Relaxed structures: P3121 B2O3(01-11) on P4mm PbTiO3(210)

2 cells of B2O3(01-11) on 2 of PbTiO3(210), with [2-1-10] along [001]; the film is strained by −3.3% and −4.4% in the plane and +0.9% along its normal. The learned potential PET-MAD placed the film on the substrate, for up to three pairs of terminations. DFT then relaxed up to 6 Å on each side of the interface, with the rest of the substrate held and the rest of the film rigid, and the same atoms of each slab alone.

The strained slab of P3121 B2O3(01-11) alone (60 B and 90 O atoms), relaxed in r2SCAN+rVV10:
150
Lattice="4.1329 0 0 0 17.4205 0 0 0 30.24" pbc="T T F"
O 4.069 1.743 6.978
O 2.001 10.457 6.978
O 4.07 4.1 7.283
O 2.002 12.814 7.281
B 0.543 2.868 7.424
B 2.608 11.583 7.423
O 2.534 0.11 7.525
O 0.463 8.819 7.528
O 2.75 7.489 7.785
O 0.683 16.206 7.783
B 3.499 0.958 7.949
B 4.093 7.653 7.921
B 1.429 9.668 7.946
B 2.026 16.365 7.921
O 1.627 2.759 8.278
B 2.05 6.447 8.29
O 0.688 6.553 8.331
O 3.691 11.475 8.277
B 4.119 15.161 8.282
O 2.758 15.267 8.329
B 3.759 4.631 8.515
B 1.691 13.347 8.513
O 0.519 14.016 8.747
O 2.588 5.303 8.75
O 3.844 1.147 9.279
O 1.778 9.854 9.274
B 1.276 3.22 9.514
B 3.339 11.936 9.516
O 0.227 4.099 9.643
O 2.287 12.815 9.644
O 0.128 8.637 10.426
O 2.192 17.349 10.432
B 3.26 0.778 10.465
B 1.195 9.488 10.46
O 1.947 2.785 10.607
O 4.012 11.495 10.607
O 2.547 7.252 11.061
O 0.481 15.962 11.06
O 0.686 5.99 11.505
B 3.623 7.998 11.453
O 2.753 14.703 11.507
B 1.555 16.706 11.456
B 2.036 6.108 11.563
B 4.103 14.819 11.563
O 3.857 1.138 11.656
O 1.788 9.844 11.654
B 4.107 4.875 11.845
B 2.042 13.587 11.846
B 1.594 3.003 11.916
O 2.757 5.012 11.945
B 3.662 11.714 11.916
O 0.693 13.725 11.946
O 0.494 3.704 12.287
O 2.561 12.414 12.287
O 3.952 8.238 12.767
O 1.885 16.948 12.767
B 3.3 1.515 12.86
O 2.211 2.329 12.916
B 1.234 10.226 12.86
O 0.145 11.04 12.916
O 2.207 7.108 13.872
B 3.297 7.923 13.928
O 0.141 15.818 13.872
B 1.23 16.633 13.928
O 3.961 1.205 14.019
O 1.895 9.916 14.019
O 0.487 5.728 14.503
O 2.554 14.438 14.503
O 2.762 4.432 14.858
B 1.559 6.479 14.896
O 0.696 13.142 14.858
B 3.625 15.189 14.896
B 4.107 4.563 14.954
B 2.04 13.274 14.954
O 3.86 8.322 15.112
O 1.794 17.032 15.112
B 3.634 1.453 15.328
B 2.04 3.363 15.28
B 1.567 10.163 15.328
B 4.106 12.073 15.28
O 0.695 3.494 15.376
O 2.762 12.204 15.376
O 2.561 2.198 15.725
O 0.494 10.909 15.725
O 1.885 6.732 16.204
O 3.952 15.443 16.204
B 1.234 0.01 16.297
B 3.3 8.72 16.297
O 0.145 0.824 16.354
O 2.211 9.534 16.354
O 0.141 5.603 17.309
O 2.207 14.313 17.309
B 1.23 6.417 17.365
B 3.297 15.127 17.365
O 3.961 8.41 17.457
O 1.895 17.12 17.457
O 2.554 4.223 17.94
O 0.487 12.933 17.94
O 0.696 2.926 18.295
B 3.625 4.973 18.334
O 2.762 11.636 18.295
B 1.559 13.683 18.334
B 2.04 3.058 18.391
B 4.107 11.768 18.391
O 1.788 6.797 18.571
O 3.854 15.507 18.571
B 4.108 1.834 18.673
O 2.76 1.951 18.73
B 2.042 10.544 18.673
O 0.694 10.661 18.73
B 3.64 8.664 18.767
B 1.574 17.374 18.767
O 0.491 0.687 19.158
O 2.558 9.397 19.158
O 3.982 5.184 19.633
O 1.916 13.894 19.633
B 1.201 7.173 19.765
O 0.136 8.024 19.794
B 3.267 15.883 19.765
O 2.202 16.734 19.794
O 2.279 3.833 20.596
O 0.213 12.543 20.596
B 3.318 4.724 20.724
B 1.252 13.435 20.724
O 1.783 6.814 20.955
O 3.85 15.525 20.955
O 0.508 2.636 21.495
O 2.575 11.346 21.495
B 1.685 3.299 21.73
B 3.751 12.01 21.73
O 2.743 1.399 21.939
O 0.677 10.11 21.939
B 4.104 1.503 21.977
O 3.676 5.183 21.959
B 2.038 10.213 21.977
O 1.61 13.893 21.959
B 2.016 0.295 22.337
B 1.428 6.991 22.284
B 4.082 9.005 22.337
B 3.495 15.701 22.284
O 0.675 0.464 22.483
O 2.741 9.174 22.483
O 0.455 7.831 22.705
O 2.522 16.541 22.705
B 2.596 5.071 22.816
B 0.53 13.781 22.816
O 1.988 3.842 22.962
O 4.055 12.553 22.962
O 1.987 6.198 23.258
O 4.054 14.908 23.258

The interface (60 B, 156 O, 22 Pb and 22 Ti atoms), relaxed in r2SCAN+rVV10:
260
Lattice="4.1329 0 0 0 17.4205 0 0 0 50.4" pbc="T T F"
O 0.549 2.516 7.232
O 0.549 11.227 7.232
O 2.388 7.176 7.624
O 2.388 15.886 7.624
Ti 2.258 2.722 7.689
Ti 2.258 11.432 7.689
Pb 0.102 8.415 8.276
Pb 0.102 17.126 8.276
O 2.443 4.346 8.363
O 2.443 13.057 8.363
O 2.506 1.66 9.11
Ti 2.212 6.16 9.068
O 2.506 10.371 9.11
Ti 2.212 14.87 9.068
O 0.398 6.185 9.268
O 0.398 14.896 9.268
Pb 0.036 3.622 10.22
O 2.563 7.834 10.163
Pb 0.036 12.332 10.22
O 2.563 16.544 10.163
O 0.466 0.871 10.925
O 0.466 9.581 10.925
Ti 2.231 0.823 10.966
O 2.557 5.187 10.984
Ti 2.231 9.533 10.966
O 2.557 13.897 10.984
O 2.568 2.607 11.801
Pb 0.001 6.95 11.793
O 2.568 11.318 11.801
Pb 0.001 15.66 11.793
O 2.542 0 12.704
O 0.443 4.355 12.704
Ti 2.231 4.355 12.704
O 2.542 8.71 12.704
O 0.443 13.065 12.704
Ti 2.231 13.065 12.704
Pb 0.016 1.742 13.575
O 2.542 6.097 13.575
Pb 0.016 10.452 13.575
O 2.542 14.807 13.575
O 2.542 3.484 14.446
O 0.443 7.839 14.446
Ti 2.231 7.839 14.446
O 2.542 12.194 14.446
O 0.443 16.549 14.446
Ti 2.231 16.549 14.446
O 2.542 0.871 15.317
Pb 0.016 5.226 15.317
O 2.542 9.581 15.317
Pb 0.016 13.936 15.317
O 0.443 2.613 16.188
Ti 2.231 2.613 16.188
O 2.542 6.968 16.188
O 0.443 11.323 16.188
Ti 2.231 11.323 16.188
O 2.542 15.678 16.188
Pb 0.016 0 17.059
O 2.542 4.355 17.059
Pb 0.016 8.71 17.059
O 2.542 13.065 17.059
O 2.542 1.742 17.93
O 0.443 6.097 17.93
Ti 2.231 6.097 17.93
O 2.542 10.452 17.93
O 0.443 14.807 17.93
Ti 2.231 14.807 17.93
Pb 0.016 3.484 18.801
O 2.542 7.839 18.801
Pb 0.016 12.194 18.801
O 2.542 16.549 18.801
O 0.443 0.871 19.672
Ti 2.231 0.871 19.672
O 2.542 5.226 19.672
O 0.443 9.581 19.672
Ti 2.231 9.581 19.672
O 2.542 13.936 19.672
Pb 0.023 6.947 20.482
O 2.523 11.352 20.534
Pb 4.128 15.668 20.519
O 2.537 2.615 20.558
O 2.551 0.033 21.425
O 0.448 4.326 21.416
Ti 2.223 4.336 21.432
O 2.567 8.763 21.378
O 0.443 13.07 21.435
Ti 2.206 13.05 21.437
O 2.545 6.108 22.155
Pb 0.051 10.45 22.221
Pb 0.024 1.804 22.303
O 2.518 14.813 22.288
Ti 2.257 7.747 23.069
O 0.438 7.906 23.094
Ti 2.241 16.495 23.128
O 2.539 3.575 23.244
O 2.518 12.148 23.202
O 0.429 16.64 23.208
Pb 4.129 5.211 24.079
O 2.536 9.484 24.073
O 2.56 0.916 24.166
Pb 3.894 13.922 24.305
O 2.6 6.964 24.7
O 0.449 10.994 24.743
O 0.487 2.54 24.757
O 2.559 15.806 24.829
Ti 2.186 11.181 24.862
Ti 2.214 2.584 25.022
Pb 0.111 8.538 25.367
Pb 0.111 17.324 25.46
O 1.889 12.965 25.674
O 3.024 4.211 25.901
O 2.867 10.67 26.74
O 1.938 1.962 26.901
B 2.292 13.158 26.941
B 3.771 4.413 27.004
O 0.738 5.255 26.963
O 3.499 13.807 26.996
O 2.584 6.524 27.616
O 0.979 15.277 27.638
B 1.488 5.789 27.971
B 3.438 10.644 27.953
B 4.117 14.424 28.027
O 2.824 16.573 28.031
O 1.58 12.821 28.089
B 1.996 2.058 28.246
O 3.454 3.832 28.195
O 0.335 7.69 28.218
O 0.555 10.063 28.204
B 1.487 16.39 28.203
B 3.11 7.577 28.268
B 1.056 8.844 28.369
B 3.541 0.184 28.581
O 2.394 8.695 28.602
O 0.752 0.009 28.687
O 3.009 1.357 28.939
O 3.03 11.298 29.125
O 1.195 2.709 29.18
B 2.061 12.234 29.233
B 0.065 3.445 29.282
O 1.345 5.44 29.3
O 3.66 14.192 29.291
B 2.067 5.779 30.411
O 3.14 6.646 30.355
B 0.155 14.511 30.448
O 1.25 15.324 30.383
O 3.598 3.768 30.495
O 1.507 12.537 30.473
O 0.792 8.004 30.966
O 2.947 16.728 31.01
O 0.667 0.588 31.409
B 3.839 7.272 31.368
O 2.69 9.271 31.4
B 1.875 15.982 31.396
B 3.453 0.463 31.499
B 1.34 9.138 31.457
O 1.567 5.395 31.617
O 3.676 14.146 31.614
B 1.384 1.673 31.807
B 3.904 3.57 31.803
O 0.625 10.236 31.83
B 3.408 10.369 31.778
B 1.834 12.293 31.79
O 2.729 1.534 31.924
O 0.846 2.838 32.209
O 2.912 11.548 32.209
O 3.588 7.014 32.688
O 1.521 15.724 32.688
O 3.262 4.212 32.838
B 2.173 5.026 32.782
O 1.195 12.922 32.838
B 0.106 13.736 32.782
B 0.11 7.329 33.85
O 1.199 8.144 33.794
B 2.176 16.039 33.85
O 3.266 16.854 33.794
O 1.512 5.336 33.941
O 3.578 14.046 33.941
O 0.853 0.813 34.424
O 2.919 9.524 34.424
B 3.914 0.063 34.818
O 2.711 2.11 34.779
B 1.848 8.773 34.818
O 0.644 10.82 34.779
B 1.366 1.978 34.876
B 3.433 10.688 34.876
O 3.679 6.93 35.034
O 1.613 15.64 35.034
B 3.433 3.179 35.202
B 1.839 5.089 35.25
B 1.367 11.889 35.202
B 3.905 13.799 35.25
O 0.645 3.048 35.298
O 2.711 11.758 35.298
O 2.912 4.343 35.647
O 0.846 13.053 35.647
O 1.521 8.52 36.126
O 3.588 17.23 36.126
B 0.106 6.532 36.219
B 2.173 15.242 36.219
O 1.195 5.718 36.275
O 3.262 14.428 36.275
O 1.199 0.939 37.231
O 3.266 9.649 37.231
B 0.11 0.124 37.287
B 2.176 8.835 37.287
O 3.578 6.842 37.379
O 1.512 15.552 37.379
O 2.919 2.319 37.862
O 0.853 11.029 37.862
O 0.644 3.616 38.217
O 2.711 12.326 38.217
B 1.848 1.569 38.255
B 3.433 3.484 38.313
B 3.914 10.279 38.255
B 1.366 12.194 38.313
O 1.619 8.455 38.492
O 3.685 17.165 38.492
B 1.365 4.708 38.595
B 3.432 13.418 38.595
O 2.713 4.59 38.652
B 3.899 6.588 38.689
O 0.646 13.301 38.652
B 1.833 15.299 38.689
O 0.849 5.854 39.08
O 2.915 14.565 39.08
O 1.491 1.357 39.555
O 3.557 10.068 39.555
O 3.271 7.228 39.716
B 2.206 8.079 39.687
O 1.204 15.938 39.716
B 0.14 16.789 39.687
O 3.194 2.708 40.517
O 1.127 11.419 40.517
B 2.155 1.817 40.646
B 0.088 10.527 40.646
O 1.623 8.438 40.877
O 3.69 17.148 40.877
O 0.832 3.906 41.417
O 2.898 12.616 41.417
B 3.788 3.242 41.651
B 1.722 11.952 41.651
O 1.797 1.358 41.881
B 1.369 5.039 41.899
O 2.73 5.142 41.861
O 3.863 10.069 41.881
B 3.435 13.749 41.899
O 0.663 13.852 41.861
B 1.978 8.261 42.205
B 4.045 16.971 42.205
B 3.457 6.247 42.259
B 1.391 14.957 42.259
O 0.665 6.078 42.405
O 2.732 14.788 42.405
O 2.951 7.421 42.626
O 0.885 16.131 42.626
B 2.877 1.471 42.738
B 0.81 10.181 42.738
O 3.485 2.699 42.884
O 1.418 11.41 42.884
O 3.486 0.344 43.179
O 1.419 9.054 43.179
